Relaxed structures from a DFT study of interstitial H near the interface of amorphous Al2O3 on amorphous InGaZnO4

They can include metastable forms and reference structures, such as a clean host or a free molecule. Learned potentials proposed many of the starting structures, and made any amorphous part.

A periodic cell (Al52Ga20HIn20O158Zn20, charge +1), relaxed in HSE06:
271
Lattice="11 0 0 0 11 0 0 0 25.6374" pbc="T T T"
O 7.575 9.465 0.22
O 0.26 9.907 0.23
Ga 8.305 3.75 0.3
In 2.588 3.952 0.491
Zn 6.916 0.23 0.649
O 5.695 7.197 0.639
Zn 3.541 0.548 0.664
In 9.404 9.07 1.041
Ga 5.69 5.313 1.059
O 8.987 5.32 1.077
In 10.957 6.13 1.142
In 3.577 7.518 1.058
O 1.391 7.71 1.115
O 5.845 3.225 1.168
O 3.839 5.396 1.295
O 3.063 2.207 1.641
O 9.084 2.676 1.61
Zn 10.993 2.886 1.613
O 3.337 9.823 1.597
O 0.397 0.956 1.726
Zn 1.459 9.642 1.815
O 0.924 4.472 2.184
O 5.828 0.287 2.335
O 9.656 7.531 2.515
O 8.804 10.562 2.48
Ga 5.813 2.11 2.56
O 6.382 5.569 2.851
Zn 8.447 5.795 2.924
Ga 10.369 0.289 3.075
O 4.29 7.704 3.068
Ga 2.85 2.016 3.436
Zn 8.855 2.856 3.511
O 0.409 9.72 3.486
In 4.269 9.881 3.472
O 1.062 6.705 3.716
O 7.158 2.071 3.825
O 4.604 2.671 3.875
Ga 10.747 7.97 3.942
Zn 4.987 4.678 3.956
Ga 1.354 4.864 3.967
In 7.375 10.906 4.114
O 2.921 0.36 4.179
Zn 2.881 7.112 4.25
O 9.316 4.544 4.258
In 6.018 7.327 4.265
O 1.648 3.004 4.364
O 6.023 9.383 4.417
O 10.12 1.447 4.484
O 3.214 5.179 4.581
O 7.894 6.898 4.994
Zn 1.598 10.166 5.023
O 2.962 8.822 5.123
Ga 5.726 2.412 5.477
O 6.162 4.224 5.523
O 8.738 10.07 5.496
Zn 0.14 2.945 5.659
O 10.628 8.117 5.739
O 6.571 0.876 5.928
O 0.863 4.902 5.901
In 8.251 5.005 5.939
O 5.065 6.838 6.113
In 2.798 4.051 6.39
In 9.777 0.528 6.474
In 8.646 8.224 6.54
O 4.156 2.344 6.581
Zn 0.271 6.54 6.703
O 0.834 10.73 6.733
In 3.873 8.29 6.91
Zn 2.762 0.932 7.037
O 9.751 2.591 7.037
O 1.517 2.533 7.186
Zn 5.649 5.371 7.327
O 4.172 10.386 7.277
O 9.381 6.31 7.359
O 1.738 7.68 7.611
In 6.385 10.811 7.647
O 7.44 4.403 7.766
O 7.061 8.812 7.792
Ga 0.835 9.295 7.919
O 8.444 0.411 8.135
O 4.013 4.495 8.055
In 8.098 2.542 8.508
Ga 4.421 2.676 8.531
O 6.089 1.856 8.648
O 10.152 9.059 8.661
In 0.219 3.041 8.766
Zn 8.541 5.505 8.993
O 4.185 8.317 9.016
O 3.332 1.145 9.088
O 5.947 6.095 9.244
Ga 3.891 10.22 9.156
O 1.988 9.765 9.362
O 10.919 1.136 9.552
O 9.435 3.8 9.637
Zn 2.274 7.544 9.557
In 6.278 8.122 9.597
O 5.696 10.347 9.804
Zn 1.631 0.566 10.016
O 1.65 3.869 10.011
In 9.363 10.9 9.967
Ga 10.001 7.893 10.142
Ga 4.701 5.206 10.237
O 8.335 7.05 10.221
O 4.506 3.358 10.364
O 0.505 6.904 10.389
Zn 6.139 1.235 10.546
O 8.092 1.482 10.579
O 3.277 6.384 10.739
Ga 2.849 2.996 11.174
O 9.746 9.36 11.302
In 1.131 5.274 11.588
O 2.169 1.36 11.7
In 9.2 2.802 11.741
O 5.499 5.731 11.994
Zn 7.623 6.227 11.954
Ga 4.36 7.189 12.048
O 5.778 8.422 12.006
O 3.26 9.966 12.005
H 2.94 10.901 11.965
O 5.306 1.194 12.254
O 10.96 3.626 12.284
O 8.146 4.481 12.413
Zn 5.167 10.291 12.444
O 2.82 4.24 12.5
O 10.117 1.048 12.792
Ga 0.918 1.283 13.074
Ga 9.79 8.95 13.1
O 8.289 7.75 13.177
O 3.3 7.547 13.432
O 0.545 8.294 13.42
Ga 2.256 9.176 13.414
Zn 4.354 4.682 13.468
O 0.536 5.625 13.6
Ga 5.996 1.975 13.725
O 7.832 2.157 13.802
Ga 6.711 8.395 13.824
O 1.475 10.788 14.002
O 5.908 3.772 14.058
Al 0.068 4.001 14.081
Al 7.775 4.04 14.078
O 6.318 10.159 14.109
O 1.042 2.546 14.34
Al 0.62 6.977 14.629
O 9.474 9.913 14.603
In 9.329 1.036 14.816
O 9.447 3.832 14.86
O 7.46 5.586 15.027
O 5.729 7.605 15.238
O 3.09 9.249 15.156
O 4.137 5.712 15.267
Al 3.653 7.53 15.322
O 5.341 1.419 15.402
O 10.196 7.232 15.609
O 1.992 6.772 15.66
Al 1.938 10.458 15.734
Al 6.215 10.91 15.716
O 3.105 3.42 15.83
Al 5.825 5.69 15.828
Al 1.421 2.542 16.093
O 0.69 4.288 16.059
Al 2.458 5.061 16.072
Al 8.634 6.479 16.061
Al 9.825 8.966 16.069
O 7.853 0.294 16.255
O 2.266 1.029 16.342
O 10.539 1.886 16.445
Al 4.61 2.748 16.428
O 8.178 8.236 16.358
O 0.443 9.676 16.41
Al 9.809 3.569 16.673
O 5.742 4.109 16.778
O 5.531 9.732 16.812
Al 6.514 8.207 16.963
O 8.069 2.806 17.244
O 8.92 5.139 17.199
O 3.945 7.659 17.285
O 6.65 6.385 17.367
Al 7.277 4.321 17.632
O 2.712 10.165 17.695
Al 7.905 1.155 17.797
O 2.511 5.235 17.839
Al 4.173 9.307 17.849
O 4.299 1.946 17.949
O 1.537 2.603 18.069
Al 0.968 9.587 18.121
Al 2.634 1.073 18.17
Al 2.733 6.883 18.354
O 10.317 3.519 18.493
O 6.484 0.534 18.649
Al 1.157 4.323 18.645
O 1.37 7.947 18.57
O 10.187 9.098 18.597
Al 10.893 1.806 18.671
O 6.739 8.485 18.731
O 0.873 0.223 18.844
O 9.334 0.827 18.769
O 0.114 5.752 18.897
Al 9.457 5.048 19.221
Al 7.204 6.773 19.163
O 7.461 4.744 19.337
O 8.941 6.829 19.331
Al 10.688 7.439 19.292
Al 5.12 1.509 19.485
O 4.544 9.346 19.627
Al 9.477 10.316 19.672
Al 6.375 9.965 19.801
O 3.339 0.886 19.895
O 3.47 6.739 19.951
O 1.885 4.259 20.344
O 5.951 6.386 20.364
O 0.456 1.932 20.458
O 5.987 2.803 20.462
O 7.987 10.183 20.511
Al 0.97 0.212 20.734
Al 4.851 7.767 20.744
Al 6.149 4.622 20.801
O 2.053 9.762 20.848
O 5.566 0.352 20.883
O 9.773 4.705 20.947
O 0.102 7.476 21.014
Al 3.748 10.463 20.951
Al 2.956 5.484 21.07
O 10.437 10.391 21.098
Al 1.31 3.016 21.48
O 6.199 8.79 21.451
O 4.377 4.573 21.647
Al 6.6 1.662 21.82
Al 0.06 5.782 21.817
Al 1.656 8.179 21.776
O 3.614 8.263 21.999
Al 7.589 9.623 22.136
O 8.261 2.348 22.25
O 1.83 6.295 22.156
O 7.185 4.856 22.308
Al 8.87 4.203 22.394
O 0.996 0.475 22.541
O 2.691 2.46 22.505
O 0.452 3.995 22.637
O 3.86 10.939 22.756
Al 4.145 3.364 22.919
Al 10.602 10.246 22.879
O 6.99 0.11 23.005
O 9.055 9.079 22.988
O 5.606 2.389 23.129
O 9.783 5.939 23.087
Al 2.465 0.857 23.308
O 0.761 8.862 23.274
O 5.036 6.466 23.596
Al 4.147 7.929 23.627
Al 6.578 5.766 23.71
Al 5.348 10.847 23.724
Al 9.281 7.464 23.755
Al 8.701 1.728 23.864
O 9.989 0.532 24.181
O 9.318 3.543 24.197
O 7.584 7.167 24.186
O 5.365 9.141 24.237
Al 0.104 3.927 24.325
O 4.065 3.478 24.684
O 2.832 8.061 24.762
O 2.138 0.528 24.963
Al 5.717 2.647 25.019
Al 1.042 8.396 25.006
O 6.694 4.619 25.102
O 5.195 0.813 25.222
O 7.504 1.963 25.174
O 1.006 5.123 25.221
O 10.269 7.659 25.221
Al 6.554 8.222 25.181
O 0.573 2.564 25.33
Al 0.431 0.739 25.491

A periodic cell (Al52Ga20HIn20O158Zn20, charge +1), relaxed in HSE06:
271
Lattice="11 0 0 0 11 0 0 0 25.6374" pbc="T T T"
O 7.587 9.467 0.234
O 0.26 9.909 0.244
Ga 8.298 3.741 0.308
In 2.593 3.955 0.5
Zn 6.896 0.224 0.645
O 5.698 7.196 0.628
Zn 3.543 0.543 0.664
Ga 5.697 5.316 1.07
O 8.998 5.314 1.06
In 10.966 6.129 1.136
In 3.584 7.524 1.068
O 1.397 7.709 1.111
In 9.412 9.072 1.073
O 5.862 3.223 1.176
O 3.846 5.401 1.298
O 3.071 2.208 1.633
O 9.068 2.675 1.629
Zn 10.978 2.883 1.624
O 3.346 9.804 1.579
O 0.388 0.955 1.745
Zn 1.47 9.639 1.826
O 0.925 4.465 2.183
O 5.804 0.283 2.307
O 9.678 7.514 2.523
O 8.829 10.537 2.547
Ga 5.822 2.095 2.563
O 6.404 5.579 2.857
Zn 8.46 5.776 2.908
Ga 10.395 0.287 3.124
O 4.334 7.713 3.075
Ga 2.874 2.013 3.432
In 4.308 9.888 3.448
Zn 8.855 2.834 3.539
O 0.433 9.711 3.499
O 1.109 6.708 3.705
O 7.159 2.028 3.839
O 4.625 2.665 3.881
Ga 10.779 7.953 3.948
Zn 5.019 4.68 3.972
Ga 1.373 4.864 3.959
O 2.936 0.343 4.132
In 7.438 10.904 4.2
O 9.296 4.539 4.254
Zn 2.925 7.117 4.273
In 6.061 7.354 4.292
O 1.674 2.994 4.37
O 6.051 9.415 4.431
O 10.119 1.439 4.535
O 3.233 5.174 4.564
O 7.924 6.939 5.047
Zn 1.64 10.164 5.024
O 3.011 8.83 5.139
Ga 5.748 2.394 5.496
O 6.18 4.21 5.531
O 8.777 10.078 5.607
Zn 0.146 2.912 5.667
O 10.684 8.1 5.742
O 0.86 4.877 5.873
In 8.253 5.034 5.94
O 6.681 0.921 6.019
O 5.083 6.832 6.111
In 2.801 4.016 6.344
In 9.805 0.505 6.618
O 4.153 2.304 6.561
In 8.733 8.231 6.644
Zn 0.315 6.516 6.704
O 0.882 10.732 6.742
In 3.926 8.299 6.932
Zn 2.761 0.908 7.098
O 9.782 2.568 7.104
O 1.524 2.526 7.205
Zn 5.641 5.37 7.341
O 4.214 10.391 7.325
O 9.426 6.268 7.362
O 1.805 7.65 7.596
In 6.438 10.829 7.728
O 7.451 4.417 7.772
O 7.069 8.823 7.821
Ga 0.859 9.248 7.869
O 3.99 4.483 8.003
O 8.507 0.412 8.341
In 8.082 2.558 8.501
Ga 4.407 2.7 8.502
O 10.169 8.915 8.505
O 6.069 1.882 8.629
In 0.255 3.028 8.8
Zn 8.546 5.529 8.99
O 4.233 8.31 9.047
O 3.345 1.167 9.13
O 5.948 6.097 9.243
Ga 3.911 10.2 9.198
O 1.993 9.746 9.331
Zn 2.269 7.577 9.56
In 6.326 8.127 9.625
O 10.992 1.16 9.678
O 9.451 3.833 9.653
O 5.683 10.398 9.88
Zn 1.701 0.481 10.123
O 1.648 3.894 10.066
Ga 10.001 7.928 10.076
O 8.335 7.077 10.21
In 9.351 0.158 10.343
Ga 4.717 5.284 10.306
O 4.547 3.417 10.359
O 0.495 6.941 10.417
Zn 6.008 1.35 10.545
O 7.94 1.685 10.62
O 3.219 6.388 10.751
Ga 2.916 3.023 11.168
O 9.761 9.368 11.276
In 1.243 5.351 11.6
O 2.171 1.432 11.738
In 9.064 3.038 11.675
O 3.422 9.332 11.85
O 5.44 5.899 11.991
Zn 7.524 6.367 11.958
Ga 4.255 7.485 11.959
O 5.937 8.433 11.97
O 5.199 1.215 12.269
O 10.956 3.543 12.317
Zn 5.096 10.296 12.293
O 9.977 1.011 12.52
O 8.142 4.654 12.477
O 2.813 4.215 12.552
Ga 0.639 1.76 12.66
Ga 9.809 8.947 13.076
O 8.319 7.79 13.233
Ga 2.341 9.043 13.327
Zn 4.363 4.886 13.42
O 3.291 7.306 13.494
O 0.575 8.327 13.456
H 2.366 0.435 13.64
O 0.457 5.626 13.558
Ga 5.95 2.02 13.699
O 7.806 2.208 13.765
Ga 6.701 8.44 13.802
O 1.672 10.81 13.887
O 5.879 3.826 14.012
Al 7.733 4.086 14.095
O 6.272 10.193 14.068
Al 0.042 4.023 14.17
O 0.819 2.396 14.342
Al 0.625 6.964 14.622
O 9.546 9.982 14.562
In 9.323 1.086 14.758
O 9.403 3.815 14.886
O 7.456 5.598 15.062
O 3.12 9.191 15.094
O 5.738 7.603 15.234
Al 3.654 7.471 15.325
O 5.327 1.445 15.381
O 4.139 5.675 15.35
O 10.195 7.238 15.595
O 1.973 6.733 15.678
Al 6.195 10.925 15.676
O 3.066 3.373 15.793
Al 2.009 10.383 15.756
Al 5.829 5.7 15.852
O 0.695 4.268 15.971
Al 9.837 8.984 16.02
Al 1.382 2.497 16.063
Al 2.466 5.026 16.07
Al 8.634 6.497 16.077
O 7.839 0.323 16.206
O 2.249 0.994 16.299
O 8.193 8.269 16.344
Al 4.594 2.759 16.41
O 0.471 9.657 16.367
O 10.502 1.876 16.483
Al 9.744 3.54 16.703
O 5.74 4.105 16.785
O 5.525 9.742 16.79
Al 6.524 8.225 16.941
O 8.917 5.141 17.21
O 8.052 2.807 17.268
O 3.942 7.643 17.285
O 6.665 6.399 17.374
Al 7.264 4.329 17.649
O 2.719 10.135 17.636
Al 7.896 1.138 17.777
O 2.493 5.203 17.837
Al 4.188 9.288 17.846
O 4.286 1.942 17.926
O 1.525 2.593 18.031
Al 2.627 1.068 18.144
Al 0.962 9.572 18.099
Al 2.725 6.859 18.343
O 10.317 3.517 18.494
O 6.477 0.528 18.635
Al 10.883 1.788 18.636
O 1.371 7.938 18.555
O 10.197 9.098 18.584
Al 1.149 4.302 18.667
O 6.736 8.499 18.714
O 0.889 0.213 18.811
O 9.325 0.807 18.752
O 0.115 5.745 18.901
Al 9.452 5.054 19.226
Al 7.202 6.79 19.165
O 7.463 4.752 19.347
O 8.941 6.839 19.327
Al 10.694 7.436 19.289
Al 5.115 1.509 19.467
O 4.535 9.339 19.621
Al 9.471 10.304 19.665
Al 6.369 9.966 19.798
O 3.335 0.874 19.865
O 3.458 6.726 19.945
O 0.461 1.923 20.427
O 5.982 2.803 20.448
O 1.883 4.239 20.35
O 5.945 6.39 20.356
O 7.983 10.177 20.506
Al 0.972 0.205 20.715
Al 4.838 7.761 20.745
Al 6.145 4.625 20.804
O 2.054 9.758 20.837
O 5.557 0.354 20.869
O 9.769 4.71 20.948
Al 3.746 10.466 20.942
O 0.105 7.476 21.01
Al 2.949 5.473 21.072
O 10.439 10.387 21.083
O 6.192 8.791 21.439
Al 1.297 2.995 21.484
O 4.375 4.569 21.643
Al 6.596 1.664 21.814
Al 0.055 5.782 21.821
Al 1.656 8.177 21.778
O 3.607 8.254 22
Al 7.583 9.619 22.133
O 8.259 2.347 22.245
O 1.823 6.285 22.156
O 7.184 4.858 22.308
Al 8.868 4.202 22.398
O 0.995 0.485 22.52
O 2.69 2.457 22.505
O 0.437 3.977 22.636
O 3.855 10.936 22.746
Al 4.143 3.365 22.922
Al 10.602 10.251 22.871
O 6.981 0.108 22.991
O 9.054 9.079 22.979
O 5.606 2.393 23.122
O 9.784 5.943 23.089
Al 2.46 0.854 23.306
O 0.763 8.871 23.273
O 5.036 6.463 23.579
Al 4.15 7.926 23.629
Al 6.579 5.767 23.714
Al 5.343 10.846 23.717
Al 9.283 7.469 23.761
Al 8.703 1.729 23.862
O 9.99 0.529 24.173
O 9.312 3.541 24.196
O 7.584 7.171 24.186
O 5.373 9.141 24.232
Al 0.1 3.916 24.33
O 4.066 3.479 24.685
O 2.834 8.061 24.759
O 2.131 0.526 24.961
Al 5.718 2.65 25.02
Al 1.044 8.403 25.009
O 6.692 4.618 25.103
O 5.189 0.816 25.207
O 7.503 1.957 25.171
O 1.012 5.113 25.216
O 10.272 7.667 25.224
Al 6.564 8.229 25.186
O 0.555 2.556 25.341
Al 0.427 0.736 25.506

A periodic cell (Al52Ga20HIn20O158Zn20, net moment 1 μB), relaxed in HSE06:
271
Lattice="11 0 0 0 11 0 0 0 25.6374" pbc="T T T"
O 7.577 9.442 0.234
O 0.269 9.902 0.241
Ga 8.294 3.748 0.315
In 2.571 3.931 0.474
Zn 6.909 0.212 0.63
Zn 3.53 0.538 0.653
O 5.679 7.195 0.678
Ga 5.669 5.287 1.038
O 8.955 5.326 1.098
In 10.931 6.124 1.11
In 3.535 7.486 1.105
O 1.371 7.701 1.115
In 9.416 9.062 1.056
O 5.838 3.182 1.16
O 3.822 5.37 1.272
O 3.042 2.196 1.623
O 9.089 2.671 1.6
Zn 0.004 2.886 1.649
O 3.351 9.811 1.574
O 0.395 0.95 1.74
Zn 1.477 9.629 1.833
O 0.901 4.514 2.196
O 5.845 0.261 2.324
O 9.749 7.515 2.505
O 8.852 10.526 2.504
Ga 5.833 2.083 2.567
O 6.354 5.498 2.811
Zn 8.488 5.786 2.975
Ga 10.417 0.245 3.118
O 4.197 7.703 3.111
Ga 2.84 2 3.423
In 4.296 9.871 3.45
Zn 8.865 2.812 3.506
O 0.504 9.72 3.545
O 7.174 2.023 3.841
O 1.231 6.784 3.809
O 4.601 2.63 3.863
Ga 10.84 7.962 3.936
Zn 4.979 4.631 3.958
Ga 1.414 4.922 3.959
O 2.935 0.329 4.126
In 6.02 7.261 4.096
In 7.376 10.88 4.128
O 1.664 3.026 4.335
O 9.334 4.484 4.275
O 6.059 9.306 4.36
O 10.149 1.448 4.479
O 3.243 5.165 4.614
Zn 3.003 7.147 4.601
O 7.9 6.816 4.82
Zn 1.722 10.155 5.13
O 3.181 8.911 5.371
Ga 5.696 2.369 5.48
O 6.181 4.168 5.476
O 8.766 10.105 5.471
Zn 0.118 2.993 5.614
O 10.537 8.056 5.705
O 6.352 0.736 5.879
O 0.841 4.901 5.874
In 8.206 4.93 5.925
O 5.103 6.822 5.986
In 2.76 4.03 6.39
In 8.528 8.214 6.367
In 9.846 0.556 6.471
O 4.188 2.396 6.647
Zn 0.108 6.475 6.705
O 0.785 10.646 6.754
In 4.574 8.582 6.917
O 9.768 2.666 7.019
Zn 2.827 0.978 7.244
O 1.501 2.475 7.159
Zn 5.65 5.459 7.299
O 9.18 6.326 7.305
O 6.768 8.78 7.477
O 1.46 7.539 7.695
O 4.163 10.551 7.739
O 7.355 4.339 7.754
In 6.405 10.914 7.771
Ga 0.725 9.214 7.947
O 8.439 0.53 8
O 3.993 4.65 7.962
Ga 4.568 2.943 8.527
In 8.122 2.575 8.553
O 10.02 9.041 8.701
O 6.052 1.839 8.763
In 0.204 2.993 8.775
Zn 8.428 5.527 9.002
O 4.438 8.276 9.05
O 3.177 1.721 9.216
O 6.105 6.13 9.222
Zn 2.118 7.032 9.372
O 1.816 9.772 9.38
O 10.753 1.09 9.555
O 9.44 3.876 9.629
In 6.542 8.169 9.629
Ga 3.667 9.831 9.621
H 3.746 1.068 9.665
O 1.581 4.007 9.95
O 6.925 10.223 9.87
In 9.091 10.81 9.924
Zn 1.351 0.403 10.243
Ga 10.028 7.93 10.232
Ga 4.844 5.385 10.334
O 8.366 7.077 10.281
O 4.585 3.572 10.35
O 0.446 6.84 10.483
Zn 6.263 1.068 10.628
O 8.112 1.609 10.568
O 3.316 6.447 10.677
Ga 2.845 3.067 10.997
O 9.837 9.41 11.366
O 2.083 1.473 11.616
In 9.217 2.85 11.738
In 1.106 5.261 11.683
O 3.354 9.367 11.756
O 5.492 5.97 12.029
Zn 7.608 6.288 12.041
Ga 4.245 7.516 11.951
O 5.845 8.531 12.044
O 5.242 1.188 12.225
O 10.954 3.636 12.346
O 2.828 4.238 12.427
O 8.157 4.527 12.437
Zn 4.971 10.32 12.496
O 10.123 1.096 12.856
Ga 0.949 1.324 13.053
O 8.296 7.788 13.25
Ga 9.792 8.987 13.156
Ga 2.257 9.091 13.301
Zn 4.34 4.863 13.368
O 3.253 7.381 13.469
O 0.53 8.28 13.474
Ga 5.92 2.029 13.689
O 0.546 5.604 13.709
O 7.762 2.172 13.793
Ga 6.675 8.453 13.794
O 1.584 10.772 13.859
O 5.858 3.837 13.999
Al 0.052 3.98 14.143
Al 7.748 4.037 14.075
O 6.242 10.206 14.118
O 1.031 2.528 14.384
Al 0.623 6.989 14.7
O 9.489 9.94 14.675
In 9.296 1.071 14.818
O 9.423 3.767 14.891
O 7.472 5.568 15.049
O 3.123 9.237 15.078
O 5.729 7.601 15.234
O 4.121 5.696 15.306
Al 3.649 7.51 15.304
O 5.301 1.456 15.379
Al 1.958 10.452 15.607
O 1.988 6.781 15.745
O 10.201 7.239 15.686
Al 6.18 10.948 15.71
Al 5.82 5.679 15.805
O 3.076 3.41 15.864
Al 1.42 2.524 16.123
O 0.667 4.268 16.118
Al 2.461 5.057 16.092
Al 8.623 6.496 16.084
Al 9.835 8.977 16.15
O 7.813 0.342 16.249
O 2.253 0.99 16.321
Al 4.596 2.76 16.425
O 8.168 8.245 16.382
O 0.509 9.662 16.354
O 10.535 1.87 16.512
Al 9.806 3.562 16.703
O 5.743 4.101 16.767
O 5.532 9.75 16.813
Al 6.493 8.204 16.939
O 8.925 5.142 17.217
O 8.066 2.82 17.287
O 3.961 7.663 17.296
O 6.652 6.372 17.364
Al 7.267 4.342 17.628
O 2.752 10.169 17.723
Al 7.891 1.163 17.805
O 4.304 1.933 17.939
O 2.518 5.22 17.863
Al 4.199 9.303 17.864
O 1.548 2.577 18.074
Al 1.016 9.59 18.059
Al 2.646 1.047 18.152
Al 2.73 6.883 18.336
O 10.326 3.516 18.516
O 10.169 9.095 18.481
Al 10.886 1.783 18.629
Al 1.144 4.309 18.633
O 1.369 7.957 18.565
O 6.48 0.529 18.663
O 6.706 8.477 18.722
O 0.863 0.194 18.828
O 9.32 0.811 18.767
O 0.113 5.754 18.888
Al 9.452 5.057 19.206
Al 7.193 6.775 19.157
O 7.449 4.757 19.34
O 8.935 6.845 19.324
Al 10.691 7.442 19.258
Al 5.118 1.51 19.482
O 4.545 9.345 19.65
Al 9.482 10.287 19.632
Al 6.373 9.958 19.799
O 3.339 0.893 19.894
O 3.453 6.741 19.948
O 1.863 4.245 20.343
O 0.447 1.905 20.439
O 5.942 6.389 20.37
O 5.985 2.804 20.462
O 7.997 10.145 20.492
Al 0.966 0.19 20.709
Al 4.838 7.764 20.75
Al 6.148 4.624 20.798
O 5.568 0.354 20.888
O 9.756 4.719 20.935
O 2.069 9.756 20.856
Al 3.751 10.477 20.944
O 0.101 7.485 20.988
Al 2.938 5.474 21.056
O 10.444 10.343 21.064
Al 1.285 2.996 21.467
O 6.192 8.786 21.462
O 4.364 4.571 21.642
Al 6.598 1.661 21.821
Al 0.041 5.789 21.793
Al 1.658 8.169 21.77
O 3.605 8.219 22.021
O 1.804 6.274 22.146
Al 7.59 9.614 22.126
O 8.263 2.341 22.252
O 7.185 4.848 22.309
Al 8.876 4.198 22.39
O 0.982 0.465 22.52
O 2.675 2.454 22.5
O 0.403 3.957 22.626
O 3.853 10.929 22.751
Al 4.135 3.355 22.911
Al 10.603 10.233 22.86
O 6.987 0.097 22.998
O 9.052 9.071 22.981
O 5.602 2.387 23.123
O 9.775 5.941 23.076
Al 2.45 0.846 23.294
O 0.762 8.854 23.271
O 5.031 6.438 23.634
Al 4.139 7.9 23.649
Al 6.579 5.75 23.714
Al 5.343 10.819 23.714
Al 9.269 7.46 23.754
Al 8.702 1.722 23.869
O 9.99 0.523 24.177
O 9.303 3.541 24.209
O 7.576 7.154 24.199
O 5.362 9.119 24.243
Al 0.092 3.904 24.322
O 4.056 3.458 24.676
O 2.825 8.039 24.778
O 2.125 0.525 24.95
Al 5.707 2.619 25.015
Al 1.041 8.395 25.008
O 6.687 4.602 25.105
O 5.187 0.79 25.206
O 7.497 1.939 25.17
O 0.993 5.109 25.203
O 10.263 7.66 25.211
Al 6.542 8.203 25.203
O 0.566 2.558 25.346
Al 0.426 0.731 25.507
